Relaxed surfaces of ScW2 (Fd-3m)

Miller indices refer to the conventional cell with roughly a = 7.6 Å. A slab's termination, or an adsorbate's site, needn't be the most stable one. Unless it was free, the lattice is the bulk crystal's, which may come from another functional.

A (111) slab (8 Sc and 16 W atoms), relaxed in RPBE:
24
Lattice="5.4354 0 0 0 9.4145 0 0 0 23.776" pbc="T T F"
W 4.077 2.362 7.711
Sc 1.359 3.948 8.184
Sc 4.077 8.603 8.191
W 0.01 1.563 9.679
W 2.707 1.563 9.679
W 4.077 3.979 9.664
W 0.02 6.311 9.711
W 2.697 6.311 9.711
W 1.359 8.573 9.706
Sc 1.359 3.932 11.348
Sc 4.077 8.623 11.342
W 1.359 0.748 11.87
W 4.077 5.528 11.906
Sc 4.077 2.344 12.428
Sc 1.359 7.067 12.434
W 1.359 2.297 14.112
W 2.728 4.714 14.097
W 5.425 4.714 14.097
W 4.077 7.118 14.07
W 2.738 9.38 14.065
W 5.415 9.38 14.065
Sc 4.077 2.328 15.592
Sc 1.359 7.088 15.585
W 1.359 3.914 16.065

A (111) slab with H added as an adsorbate (1 H, 8 Sc and 16 W atoms), relaxed in RPBE with the first 15 atoms held:
25
Lattice="5.4354 0 0 0 9.4145 0 0 0 23.776" pbc="T T F"
W 4.077 2.362 6.461
Sc 1.359 3.948 6.934
Sc 4.077 8.603 6.941
W 0.01 1.563 8.429
W 2.707 1.563 8.429
W 4.077 3.979 8.414
W 0.02 6.311 8.461
W 2.697 6.311 8.461
W 1.359 8.573 8.456
Sc 1.359 3.932 10.098
Sc 4.077 8.623 10.092
W 1.359 0.748 10.62
W 4.077 5.528 10.656
Sc 4.077 2.344 11.178
Sc 1.359 7.067 11.184
W 1.359 2.269 12.844
W 4.076 7.103 12.802
W 2.74 9.377 12.829
W 5.413 9.377 12.828
W 2.736 4.689 12.856
W 5.418 4.689 12.856
Sc 4.077 2.354 14.354
Sc 1.358 7.038 14.396
W 1.359 4.043 14.861
H 1.359 5.603 15.905

A (111) slab with H added as an adsorbate (1 H, 8 Sc and 16 W atoms), relaxed in RPBE with the first 15 atoms held:
25
Lattice="5.4354 0 0 0 9.4145 0 0 0 23.776" pbc="T T F"
W 4.077 2.362 6.461
Sc 1.359 3.948 6.934
Sc 4.077 8.603 6.941
W 0.01 1.563 8.429
W 2.707 1.563 8.429
W 4.077 3.979 8.414
W 0.02 6.311 8.461
W 2.697 6.311 8.461
W 1.359 8.573 8.456
Sc 1.359 3.932 10.098
Sc 4.077 8.623 10.092
W 1.359 0.748 10.62
W 4.077 5.528 10.656
Sc 4.077 2.344 11.178
Sc 1.359 7.067 11.184
W 1.359 2.312 12.84
W 2.726 4.714 12.838
W 5.427 4.714 12.838
W 4.077 7.1 12.792
W 2.722 9.372 12.881
W 5.431 9.372 12.881
H 4.077 0.285 14.237
Sc 4.077 2.396 14.339
Sc 1.359 7.047 14.328
W 1.359 3.902 14.81

A (111) slab with H added as an adsorbate (1 H, 8 Sc and 16 W atoms), relaxed in RPBE with the first 15 atoms held:
25
Lattice="5.4354 0 0 0 9.4145 0 0 0 23.776" pbc="T T F"
W 4.077 2.362 6.461
Sc 1.359 3.948 6.934
Sc 4.077 8.603 6.941
W 0.01 1.563 8.429
W 2.707 1.563 8.429
W 4.077 3.979 8.414
W 0.02 6.311 8.461
W 2.697 6.311 8.461
W 1.359 8.573 8.456
Sc 1.359 3.932 10.098
Sc 4.077 8.623 10.092
W 1.359 0.748 10.62
W 4.077 5.528 10.656
Sc 4.077 2.344 11.178
Sc 1.359 7.067 11.184
W 1.359 2.3 12.835
W 2.727 4.705 12.838
W 5.426 4.705 12.838
W 4.077 7.091 12.852
W 0.003 9.387 12.858
W 2.715 9.387 12.858
H 4.077 8.659 14.107
Sc 4.077 2.368 14.339
Sc 1.359 7.039 14.327
W 1.359 3.914 14.81

A (111) slab with H added as an adsorbate (1 H, 8 Sc and 16 W atoms), relaxed in RPBE with the first 15 atoms held:
25
Lattice="5.4354 0 0 0 9.4145 0 0 0 23.776" pbc="T T F"
W 4.077 2.362 6.461
Sc 1.359 3.948 6.934
Sc 4.077 8.603 6.941
W 0.01 1.563 8.429
W 2.707 1.563 8.429
W 4.077 3.979 8.414
W 0.02 6.311 8.461
W 2.697 6.311 8.461
W 1.359 8.573 8.456
Sc 1.359 3.932 10.098
Sc 4.077 8.623 10.092
W 1.359 0.748 10.62
W 4.077 5.528 10.656
Sc 4.077 2.344 11.178
Sc 1.359 7.067 11.184
W 1.359 2.306 12.849
W 2.726 4.745 12.826
W 5.428 4.745 12.826
W 2.741 9.395 12.787
W 5.412 9.395 12.787
W 4.077 7.155 13.048
Sc 4.077 2.362 14.308
Sc 1.359 7.069 14.4
W 1.359 3.895 14.791
H 4.077 7.145 14.852

A (111) slab with OH added as an adsorbate (1 H, 1 O, 8 Sc and 16 W atoms), relaxed in RPBE with the first 15 atoms held:
26
Lattice="5.4354 0 0 0 9.4145 0 0 0 23.776" pbc="T T F"
W 4.077 2.362 6.461
Sc 1.359 3.948 6.934
Sc 4.077 8.603 6.941
W 0.01 1.563 8.429
W 2.707 1.563 8.429
W 4.077 3.979 8.414
W 0.02 6.311 8.461
W 2.697 6.311 8.461
W 1.359 8.573 8.456
Sc 1.359 3.932 10.098
Sc 4.077 8.623 10.092
W 1.359 0.748 10.62
W 4.077 5.528 10.656
Sc 4.077 2.344 11.178
Sc 1.359 7.067 11.184
W 2.734 4.689 12.839
W 4.073 7.105 12.803
W 2.736 9.38 12.829
W 5.414 9.38 12.823
W 1.359 2.281 12.869
W 5.419 4.696 12.856
Sc 4.071 2.37 14.359
Sc 1.345 7.047 14.421
W 1.356 4.031 14.875
O 1.42 5.744 16.137
H 2.19 5.741 16.733

A (311) slab (16 Sc and 32 W atoms), relaxed in RPBE:
48
Lattice="9.4145 0 0 3.1382 10.4081 0 0 0 24.1707" pbc="T T F"
W 5.489 5.421 7.72
Sc 8.734 1.634 8.414
Sc 10.26 6.837 8.399
W 3.201 4.754 8.715
W 7.745 4.761 8.698
W 3.982 7.27 8.694
W 4.696 10.009 8.746
W 2.298 2.099 8.773
W 9.435 9.94 8.774
Sc 5.467 2.698 8.993
Sc 6.995 7.735 8.961
W 10.188 4.005 9.721
W 11.807 9.232 9.715
Sc 3.899 0.251 10.669
Sc 5.477 5.443 10.681
W 7.059 0.728 10.885
W 7.835 3.305 10.91
W 8.63 5.91 10.878
W 4.726 8.533 10.931
W 9.413 8.507 10.857
W 3.135 3.297 10.965
Sc 0.799 1.183 11.24
Sc 2.375 6.376 11.205
W 5.485 2.605 12.095
W 7.068 7.804 12.076
Sc 11.753 9.225 12.931
Sc 10.178 4.032 12.966
W 7.827 1.875 13.24
W 9.417 7.111 13.205
W 3.14 1.901 13.314
W 3.922 4.498 13.293
W 4.717 7.103 13.261
W 5.494 9.68 13.285
Sc 7.076 4.966 13.49
Sc 8.654 10.157 13.502
W 2.365 6.403 14.449
W 0.745 1.177 14.455
Sc 5.557 2.673 15.21
Sc 7.086 7.71 15.178
W 7.857 0.399 15.424
W 3.118 0.468 15.397
W 10.255 8.309 15.398
W 8.571 3.138 15.477
W 4.808 5.647 15.473
W 9.352 5.654 15.456
Sc 2.293 3.571 15.772
Sc 3.819 8.774 15.757
W 7.064 4.987 16.45

A (311) slab with H added as an adsorbate (1 H, 16 Sc and 32 W atoms), relaxed in RPBE with the first 33 atoms held:
49
Lattice="9.4145 0 0 3.1382 10.4081 0 0 0 24.1707" pbc="T T F"
W 5.489 5.421 6.47
Sc 10.26 6.837 7.149
Sc 8.734 1.634 7.164
W 7.745 4.761 7.448
W 3.982 7.27 7.444
W 2.298 2.099 7.523
W 3.201 4.754 7.465
W 9.435 9.94 7.524
W 4.696 10.009 7.496
Sc 5.467 2.698 7.743
Sc 6.995 7.735 7.711
W 10.188 4.005 8.471
W 11.807 9.232 8.465
Sc 3.899 0.251 9.419
Sc 5.477 5.443 9.431
W 7.059 0.728 9.635
W 8.63 5.91 9.628
W 9.413 8.507 9.607
W 3.135 3.297 9.715
W 7.835 3.305 9.66
W 4.726 8.533 9.681
Sc 0.799 1.183 9.99
Sc 2.375 6.376 9.955
W 5.485 2.605 10.845
W 7.068 7.804 10.826
Sc 10.178 4.032 11.716
Sc 11.753 9.225 11.681
W 7.827 1.875 11.99
W 3.922 4.498 12.043
W 4.717 7.103 12.011
W 9.417 7.111 11.955
W 5.494 9.68 12.035
W 3.14 1.901 12.064
Sc 7.074 4.966 12.243
Sc 8.637 10.163 12.259
W 0.76 1.168 13.224
W 2.371 6.401 13.203
Sc 7.089 7.736 13.915
Sc 5.528 2.671 13.998
W 10.257 8.301 14.144
W 7.851 0.406 14.161
W 3.112 0.542 14.234
W 8.563 3.135 14.223
W 4.813 5.663 14.216
W 9.35 5.652 14.203
Sc 2.323 3.544 14.533
Sc 3.828 8.788 14.502
H 3.774 2.034 15.231
W 7.07 5.007 15.2

A (311) slab with H added as an adsorbate (1 H, 16 Sc and 32 W atoms), relaxed in RPBE with the first 33 atoms held:
49
Lattice="9.4145 0 0 3.1382 10.4081 0 0 0 24.1707" pbc="T T F"
W 5.489 5.421 6.47
Sc 10.26 6.837 7.149
Sc 8.734 1.634 7.164
W 7.745 4.761 7.448
W 3.982 7.27 7.444
W 2.298 2.099 7.523
W 3.201 4.754 7.465
W 9.435 9.94 7.524
W 4.696 10.009 7.496
Sc 5.467 2.698 7.743
Sc 6.995 7.735 7.711
W 10.188 4.005 8.471
W 11.807 9.232 8.465
Sc 3.899 0.251 9.419
Sc 5.477 5.443 9.431
W 7.059 0.728 9.635
W 8.63 5.91 9.628
W 9.413 8.507 9.607
W 3.135 3.297 9.715
W 7.835 3.305 9.66
W 4.726 8.533 9.681
Sc 0.799 1.183 9.99
Sc 2.375 6.376 9.955
W 5.485 2.605 10.845
W 7.068 7.804 10.826
Sc 10.178 4.032 11.716
Sc 11.753 9.225 11.681
W 7.827 1.875 11.99
W 3.922 4.498 12.043
W 4.717 7.103 12.011
W 9.417 7.111 11.955
W 5.494 9.68 12.035
W 3.14 1.901 12.064
Sc 7.078 4.965 12.239
Sc 8.667 10.153 12.276
W 0.737 1.177 13.201
W 2.355 6.406 13.208
Sc 7.106 7.713 13.926
Sc 5.57 2.664 13.96
W 3.118 0.469 14.148
W 8.556 3.121 14.229
W 4.811 5.65 14.212
W 9.35 5.669 14.205
W 10.236 8.274 14.225
W 7.857 0.444 14.253
Sc 2.296 3.569 14.517
Sc 3.815 8.775 14.503
W 7.071 4.983 15.205
H 11.264 9.363 15.486

A (311) slab with OH added as an adsorbate (1 H, 1 O, 16 Sc and 32 W atoms), relaxed in RPBE with the first 33 atoms held:
50
Lattice="9.4145 0 0 3.1382 10.4081 0 0 0 24.1707" pbc="T T F"
W 5.489 5.421 6.47
Sc 10.26 6.837 7.149
Sc 8.734 1.634 7.164
W 7.745 4.761 7.448
W 3.982 7.27 7.444
W 2.298 2.099 7.523
W 3.201 4.754 7.465
W 9.435 9.94 7.524
W 4.696 10.009 7.496
Sc 5.467 2.698 7.743
Sc 6.995 7.735 7.711
W 10.188 4.005 8.471
W 11.807 9.232 8.465
Sc 3.899 0.251 9.419
Sc 5.477 5.443 9.431
W 7.059 0.728 9.635
W 8.63 5.91 9.628
W 9.413 8.507 9.607
W 3.135 3.297 9.715
W 7.835 3.305 9.66
W 4.726 8.533 9.681
Sc 0.799 1.183 9.99
Sc 2.375 6.376 9.955
W 5.485 2.605 10.845
W 7.068 7.804 10.826
Sc 10.178 4.032 11.716
Sc 11.753 9.225 11.681
W 7.827 1.875 11.99
W 3.922 4.498 12.043
W 4.717 7.103 12.011
W 9.417 7.111 11.955
W 5.494 9.68 12.035
W 3.14 1.901 12.064
Sc 7.075 4.971 12.245
Sc 8.635 10.165 12.264
W 0.754 1.171 13.212
W 2.372 6.405 13.212
Sc 7.094 7.757 13.913
Sc 5.516 2.695 14.041
W 10.271 8.306 14.147
W 7.853 0.414 14.158
W 3.118 0.499 14.219
W 8.564 3.139 14.228
W 4.82 5.699 14.211
W 9.352 5.653 14.208
Sc 2.327 3.545 14.549
Sc 3.85 8.8 14.498
W 7.075 5.022 15.199
O 3.809 2.131 15.491
H 3.976 1.963 16.436

A (311) slab with OH added as an adsorbate (1 H, 1 O, 16 Sc and 32 W atoms), relaxed in RPBE with the first 33 atoms held:
50
Lattice="9.4145 0 0 3.1382 10.4081 0 0 0 24.1707" pbc="T T F"
W 5.489 5.421 6.47
Sc 10.26 6.837 7.149
Sc 8.734 1.634 7.164
W 7.745 4.761 7.448
W 3.982 7.27 7.444
W 2.298 2.099 7.523
W 3.201 4.754 7.465
W 9.435 9.94 7.524
W 4.696 10.009 7.496
Sc 5.467 2.698 7.743
Sc 6.995 7.735 7.711
W 10.188 4.005 8.471
W 11.807 9.232 8.465
Sc 3.899 0.251 9.419
Sc 5.477 5.443 9.431
W 7.059 0.728 9.635
W 8.63 5.91 9.628
W 9.413 8.507 9.607
W 3.135 3.297 9.715
W 7.835 3.305 9.66
W 4.726 8.533 9.681
Sc 0.799 1.183 9.99
Sc 2.375 6.376 9.955
W 5.485 2.605 10.845
W 7.068 7.804 10.826
Sc 10.178 4.032 11.716
Sc 11.753 9.225 11.681
W 7.827 1.875 11.99
W 3.922 4.498 12.043
W 4.717 7.103 12.011
W 9.417 7.111 11.955
W 5.494 9.68 12.035
W 3.14 1.901 12.064
Sc 7.072 4.964 12.244
Sc 8.635 10.159 12.269
W 0.759 1.173 13.207
W 2.364 6.404 13.209
Sc 5.537 2.634 13.949
Sc 7.04 7.717 14.003
W 10.252 8.305 14.149
W 3.111 0.449 14.216
W 7.87 0.392 14.172
W 8.565 3.132 14.222
W 4.792 5.602 14.211
W 9.347 5.66 14.206
Sc 2.297 3.537 14.514
Sc 3.876 8.773 14.525
W 7.056 4.949 15.197
O 5.908 9.104 15.473
H 6.156 9.143 16.415

A (111) slab with H added as an adsorbate (1 H, 16 Sc and 32 W atoms), relaxed in RPBE with the first 26 atoms held:
49
Lattice="5.4354 9.4145 0 -5.4354 9.4145 0 0 0 23.776" pbc="T T F"
W -1.359 2.362 6.461
W -1.359 11.776 6.461
Sc 1.359 3.948 6.934
Sc -1.359 8.603 6.941
Sc 4.077 8.603 6.941
Sc 1.359 13.363 6.934
W 0.01 1.563 8.429
W -1.359 3.979 8.414
W -2.728 10.977 8.429
W 0.01 10.977 8.429
W 2.707 10.977 8.429
W -1.359 13.393 8.414
W -2.738 6.311 8.461
W 0.02 6.311 8.461
W 2.697 6.311 8.461
W -4.077 8.573 8.456
W 1.359 8.573 8.456
W 0.02 15.726 8.461
Sc 1.359 3.932 10.098
Sc -1.359 8.623 10.092
Sc 4.077 8.623 10.092
Sc 1.359 13.347 10.098
W -4.077 10.162 10.62
W 1.359 10.162 10.62
W -1.359 5.528 10.656
W -1.359 14.943 10.656
Sc -4.077 7.065 11.185
Sc 1.359 7.066 11.195
Sc -1.355 11.747 11.178
Sc 4.072 11.747 11.178
W -2.704 4.706 12.848
W -1.369 7.109 12.815
W 4.087 7.109 12.815
W -2.704 9.372 12.834
W -0.025 9.377 12.823
W 2.742 9.377 12.823
W -4.077 11.688 12.837
W -0.013 14.12 12.848
W -0.014 18.786 12.834
W -0.014 4.688 12.857
W 1.359 11.701 12.866
W -2.704 14.103 12.858
Sc -4.076 7.073 14.348
Sc -1.324 2.338 14.351
Sc 1.359 7.058 14.398
Sc -1.394 11.753 14.351
W 1.359 13.328 14.814
W 1.358 4.076 14.868
H 1.359 5.629 15.927

A (111) slab with H added as an adsorbate (1 H, 16 Sc and 32 W atoms), relaxed in RPBE with the first 26 atoms held:
49
Lattice="5.4354 9.4145 0 -5.4354 9.4145 0 0 0 23.776" pbc="T T F"
W -1.359 2.362 6.461
W -1.359 11.776 6.461
Sc 1.359 3.948 6.934
Sc -1.359 8.603 6.941
Sc 4.077 8.603 6.941
Sc 1.359 13.363 6.934
W 0.01 1.563 8.429
W -1.359 3.979 8.414
W -2.728 10.977 8.429
W 0.01 10.977 8.429
W 2.707 10.977 8.429
W -1.359 13.393 8.414
W -2.738 6.311 8.461
W 0.02 6.311 8.461
W 2.697 6.311 8.461
W -4.077 8.573 8.456
W 1.359 8.573 8.456
W 0.02 15.726 8.461
Sc 1.359 3.932 10.098
Sc -1.359 8.623 10.092
Sc 4.077 8.623 10.092
Sc 1.359 13.347 10.098
W -4.077 10.162 10.62
W 1.359 10.162 10.62
W -1.359 5.528 10.656
W -1.359 14.943 10.656
Sc -4.082 7.071 11.186
Sc 1.359 7.061 11.183
Sc -1.361 11.758 11.168
Sc 4.079 11.755 11.176
W -2.704 4.703 12.841
W -0.009 4.706 12.845
W -1.349 7.12 12.802
W -2.689 9.381 12.806
W -0.022 9.379 12.828
W 2.71 9.383 12.807
W -4.079 11.701 12.841
W 1.351 11.707 12.85
W -2.7 14.132 12.837
W -0.004 14.124 12.844
W 4.053 7.115 12.883
W 5.402 9.388 12.877
Sc -3.996 7.044 14.335
Sc 1.319 7.067 14.335
Sc -1.364 11.738 14.34
Sc 4.061 11.77 14.336
H -0.388 17.49 14.258
W 1.366 3.91 14.801
W 1.356 13.333 14.81

A (111) slab with H added as an adsorbate (1 H, 16 Sc and 32 W atoms), relaxed in RPBE with the first 26 atoms held:
49
Lattice="5.4354 9.4145 0 -5.4354 9.4145 0 0 0 23.776" pbc="T T F"
W -1.359 2.362 6.461
W -1.359 11.776 6.461
Sc 1.359 3.948 6.934
Sc -1.359 8.603 6.941
Sc 4.077 8.603 6.941
Sc 1.359 13.363 6.934
W 0.01 1.563 8.429
W -1.359 3.979 8.414
W -2.728 10.977 8.429
W 0.01 10.977 8.429
W 2.707 10.977 8.429
W -1.359 13.393 8.414
W -2.738 6.311 8.461
W 0.02 6.311 8.461
W 2.697 6.311 8.461
W -4.077 8.573 8.456
W 1.359 8.573 8.456
W 0.02 15.726 8.461
Sc 1.359 3.932 10.098
Sc -1.359 8.623 10.092
Sc 4.077 8.623 10.092
Sc 1.359 13.347 10.098
W -4.077 10.162 10.62
W 1.359 10.162 10.62
W -1.359 5.528 10.656
W -1.359 14.943 10.656
Sc -4.075 7.067 11.19
Sc 1.357 7.067 11.19
Sc -1.359 11.755 11.18
Sc 4.077 11.754 11.166
W -2.706 4.705 12.841
W -0.011 4.705 12.841
W 4.077 7.115 12.815
W 2.737 9.378 12.821
W -4.086 11.708 12.846
W 1.368 11.708 12.846
W -2.71 14.123 12.844
W -0.008 14.123 12.844
W -0.019 18.792 12.821
W -1.359 7.091 12.869
W -2.718 9.382 12.86
W 0.001 9.382 12.86
H -1.359 8.66 14.135
Sc 1.394 7.066 14.335
Sc 4.077 11.731 14.344
Sc -1.359 11.789 14.338
Sc 1.323 16.481 14.335
W 1.363 3.915 14.811
W 1.355 13.33 14.811

A (111) slab with H added as an adsorbate (1 H, 16 Sc and 32 W atoms), relaxed in RPBE with the first 26 atoms held:
49
Lattice="5.4354 9.4145 0 -5.4354 9.4145 0 0 0 23.776" pbc="T T F"
W -1.359 2.362 6.461
W -1.359 11.776 6.461
Sc 1.359 3.948 6.934
Sc -1.359 8.603 6.941
Sc 4.077 8.603 6.941
Sc 1.359 13.363 6.934
W 0.01 1.563 8.429
W -1.359 3.979 8.414
W -2.728 10.977 8.429
W 0.01 10.977 8.429
W 2.707 10.977 8.429
W -1.359 13.393 8.414
W -2.738 6.311 8.461
W 0.02 6.311 8.461
W 2.697 6.311 8.461
W -4.077 8.573 8.456
W 1.359 8.573 8.456
W 0.02 15.726 8.461
Sc 1.359 3.932 10.098
Sc -1.359 8.623 10.092
Sc 4.077 8.623 10.092
Sc 1.359 13.347 10.098
W -4.077 10.162 10.62
W 1.359 10.162 10.62
W -1.359 5.528 10.656
W -1.359 14.943 10.656
Sc -1.359 2.36 11.166
Sc -4.07 7.07 11.199
Sc 1.353 7.07 11.199
Sc -1.359 11.751 11.171
W -2.696 9.376 12.829
W -0.022 9.376 12.829
W 2.738 9.407 12.789
W 5.415 9.407 12.789
W -4.068 11.715 12.847
W 1.35 11.715 12.847
W -2.704 14.131 12.825
W -0.013 14.131 12.825
W -2.712 4.731 12.853
W -0.005 4.731 12.853
W -1.359 7.118 12.852
W 4.077 7.156 12.985
Sc -1.359 2.354 14.323
Sc -1.359 11.749 14.336
Sc 1.469 7.076 14.378
Sc 1.249 16.491 14.378
W 1.369 3.905 14.803
H 4.077 7.116 14.797
W 1.349 13.32 14.803

A (111) slab with N added as an adsorbate (1 N, 16 Sc and 32 W atoms), relaxed in RPBE with the first 26 atoms held:
49
Lattice="5.4354 9.4145 0 -5.4354 9.4145 0 0 0 23.776" pbc="T T F"
W -1.359 2.362 6.461
W -1.359 11.776 6.461
Sc 1.359 3.948 6.934
Sc -1.359 8.603 6.941
Sc 4.077 8.603 6.941
Sc 1.359 13.363 6.934
W 0.01 1.563 8.429
W -1.359 3.979 8.414
W -2.728 10.977 8.429
W 0.01 10.977 8.429
W 2.707 10.977 8.429
W -1.359 13.393 8.414
W -2.738 6.311 8.461
W 0.02 6.311 8.461
W 2.697 6.311 8.461
W -4.077 8.573 8.456
W 1.359 8.573 8.456
W 0.02 15.726 8.461
Sc 1.359 3.932 10.098
Sc -1.359 8.623 10.092
Sc 4.077 8.623 10.092
Sc 1.359 13.347 10.098
W -4.077 10.162 10.62
W 1.359 10.162 10.62
W -1.359 5.528 10.656
W -1.359 14.943 10.656
Sc -4.076 7.077 11.175
Sc 1.359 7.061 11.228
Sc -1.352 11.751 11.184
Sc 4.07 11.751 11.184
W -2.702 4.731 12.839
W -1.37 7.116 12.8
W 4.088 7.116 12.799
W -2.69 9.408 12.813
W -0.031 9.395 12.824
W 2.749 9.396 12.825
W 5.407 9.409 12.814
W -0.016 14.146 12.839
W -0.001 4.686 12.885
W -4.077 11.744 12.852
W 1.359 11.716 12.872
W -2.716 14.101 12.885
Sc -4.077 7.111 14.327
Sc -1.355 11.766 14.362
Sc 4.073 11.767 14.362
Sc 1.36 7.032 14.584
W 1.359 13.357 14.807
W 1.36 4.117 15.037
N 1.361 5.636 16.009

A (111) slab with N added as an adsorbate (1 N, 16 Sc and 32 W atoms), relaxed in RPBE with the first 26 atoms held:
49
Lattice="5.4354 9.4145 0 -5.4354 9.4145 0 0 0 23.776" pbc="T T F"
W -1.359 2.362 6.461
W -1.359 11.776 6.461
Sc 1.359 3.948 6.934
Sc -1.359 8.603 6.941
Sc 4.077 8.603 6.941
Sc 1.359 13.363 6.934
W 0.01 1.563 8.429
W -1.359 3.979 8.414
W -2.728 10.977 8.429
W 0.01 10.977 8.429
W 2.707 10.977 8.429
W -1.359 13.393 8.414
W -2.738 6.311 8.461
W 0.02 6.311 8.461
W 2.697 6.311 8.461
W -4.077 8.573 8.456
W 1.359 8.573 8.456
W 0.02 15.726 8.461
Sc 1.359 3.932 10.098
Sc -1.359 8.623 10.092
Sc 4.077 8.623 10.092
Sc 1.359 13.347 10.098
W -4.077 10.162 10.62
W 1.359 10.162 10.62
W -1.359 5.528 10.656
W -1.359 14.943 10.656
Sc -4.077 7.074 11.202
Sc 1.359 7.064 11.172
Sc -1.348 11.756 11.161
Sc 4.066 11.756 11.161
W -0.016 4.709 12.837
W -1.309 7.105 12.782
W 4.026 7.105 12.782
W -4.077 11.749 12.771
W 1.359 11.718 12.813
W -2.701 14.123 12.837
W -2.703 4.721 12.859
W -2.656 9.431 12.95
W 0.015 9.363 12.858
W 2.703 9.363 12.858
W 5.373 9.431 12.95
W -0.015 14.135 12.859
N -4.077 8.875 14.209
Sc -1.349 11.758 14.331
Sc 4.066 11.758 14.331
Sc 1.359 7.025 14.353
Sc 1.359 16.325 14.465
W 1.359 3.896 14.786
W 1.359 13.239 14.808

A (111) slab with N added as an adsorbate (1 N, 16 Sc and 32 W atoms), relaxed in RPBE with the first 26 atoms held:
49
Lattice="5.4354 9.4145 0 -5.4354 9.4145 0 0 0 23.776" pbc="T T F"
W -1.359 2.362 6.461
W -1.359 11.776 6.461
Sc 1.359 3.948 6.934
Sc -1.359 8.603 6.941
Sc 4.077 8.603 6.941
Sc 1.359 13.363 6.934
W 0.01 1.563 8.429
W -1.359 3.979 8.414
W -2.728 10.977 8.429
W 0.01 10.977 8.429
W 2.707 10.977 8.429
W -1.359 13.393 8.414
W -2.738 6.311 8.461
W 0.02 6.311 8.461
W 2.697 6.311 8.461
W -4.077 8.573 8.456
W 1.359 8.573 8.456
W 0.02 15.726 8.461
Sc 1.359 3.932 10.098
Sc -1.359 8.623 10.092
Sc 4.077 8.623 10.092
Sc 1.359 13.347 10.098
W -4.077 10.162 10.62
W 1.359 10.162 10.62
W -1.359 5.528 10.656
W -1.359 14.943 10.656
Sc 1.319 7.061 11.148
Sc -1.325 2.32 11.176
Sc -4.078 7.077 11.248
Sc -1.326 11.777 11.19
W 3.814 7.126 12.742
W -2.63 4.666 12.832
W 0.021 4.682 12.846
W -1.285 7.131 12.753
W -0.003 9.43 12.827
W 2.746 9.426 12.811
W 1.404 11.749 12.834
W -2.687 14.109 12.845
W -2.602 9.435 12.865
W -4.041 11.681 12.862
W 0.042 18.75 12.872
W 0.082 14.332 13.003
N 0.213 16.51 13.413
Sc -1.276 2.266 14.344
Sc 1.267 7.066 14.346
Sc -1.268 11.834 14.361
Sc -3.555 7.04 14.514
W 1.391 3.914 14.815
W 1.446 13.265 14.835

A (111) slab (16 Sc and 32 W atoms), relaxed in RPBE with the first 26 atoms held:
48
Lattice="5.4354 9.4145 0 -5.4354 9.4145 0 0 0 23.776" pbc="T T F"
W -1.359 2.362 6.461
W -1.359 11.776 6.461
Sc 1.359 3.948 6.934
Sc -1.359 8.603 6.941
Sc 4.077 8.603 6.941
Sc 1.359 13.363 6.934
W 0.01 1.563 8.429
W -1.359 3.979 8.414
W -2.728 10.977 8.429
W 0.01 10.977 8.429
W 2.707 10.977 8.429
W -1.359 13.393 8.414
W -2.738 6.311 8.461
W 0.02 6.311 8.461
W 2.697 6.311 8.461
W -4.077 8.573 8.456
W 1.359 8.573 8.456
W 0.02 15.726 8.461
Sc 1.359 3.932 10.098
Sc -1.359 8.623 10.092
Sc 4.077 8.623 10.092
Sc 1.359 13.347 10.098
W -4.077 10.162 10.62
W 1.359 10.162 10.62
W -1.359 5.528 10.656
W -1.359 14.943 10.656
Sc -4.077 7.066 11.186
Sc 1.359 7.066 11.186
Sc -1.359 11.758 11.176
Sc 4.076 11.758 11.176
W -2.707 4.711 12.849
W -0.01 4.711 12.849
W -1.359 7.117 12.824
W 4.077 7.117 12.825
W -2.699 9.377 12.818
W -0.021 9.376 12.818
W 2.737 9.377 12.817
W -2.707 14.127 12.848
W -0.011 14.126 12.849
W -0.02 18.79 12.817
W -4.076 11.708 12.857
W 1.359 11.707 12.858
Sc -4.076 7.087 14.34
Sc 1.359 7.089 14.339
Sc -1.359 11.739 14.344
Sc 4.077 11.739 14.345
W 1.361 3.915 14.814
W 1.36 13.328 14.813

A (111) slab with H2O added as an adsorbate (2 H, 1 O, 16 Sc and 32 W atoms), relaxed in r2SCAN with the first 26 atoms held:
51
Lattice="5.3841 9.3255 0 -5.3841 9.3255 0 0 0 23.6922" pbc="T T F"
W -1.346 2.346 6.463
W -1.346 11.672 6.463
Sc 1.346 3.918 6.92
Sc -1.346 8.518 6.925
Sc 4.038 8.518 6.925
Sc 1.346 13.243 6.92
W 0.008 1.549 8.407
W -1.346 3.941 8.396
W -2.714 6.251 8.447
W 0.022 6.251 8.447
W 2.67 6.251 8.447
W -4.038 8.488 8.436
W 1.346 8.488 8.436
W -2.701 10.875 8.407
W 0.008 10.875 8.407
W 2.684 10.875 8.407
W -1.346 13.266 8.396
W 0.022 15.577 8.447
Sc -1.346 8.541 10.047
Sc 4.038 8.541 10.047
Sc 1.346 3.896 10.059
Sc 1.346 13.222 10.059
W -1.346 5.477 10.619
W -4.038 10.065 10.574
W 1.346 10.065 10.574
W -1.346 14.803 10.619
Sc 1.345 7.001 11.144
Sc -1.346 11.645 11.13
Sc 4.039 11.645 11.129
Sc -4.039 6.999 11.153
W 4.024 7.051 12.742
W -0.026 9.289 12.739
W 5.363 9.296 12.742
W -2.682 4.667 12.788
W -0.009 4.663 12.786
W -1.35 7.057 12.755
W -2.677 9.29 12.76
W 2.721 9.287 12.775
W -4.031 11.599 12.791
W 1.351 11.59 12.779
W -2.679 13.989 12.797
W -0.003 13.986 12.79
Sc -4.047 7.013 14.337
Sc 1.316 7.021 14.263
Sc -1.338 11.619 14.274
Sc 4.049 11.622 14.27
W 1.349 3.878 14.732
W 1.364 13.164 14.722
H -0.687 17.318 15.509
H -0.688 15.824 15.846
O -0.156 16.632 15.985
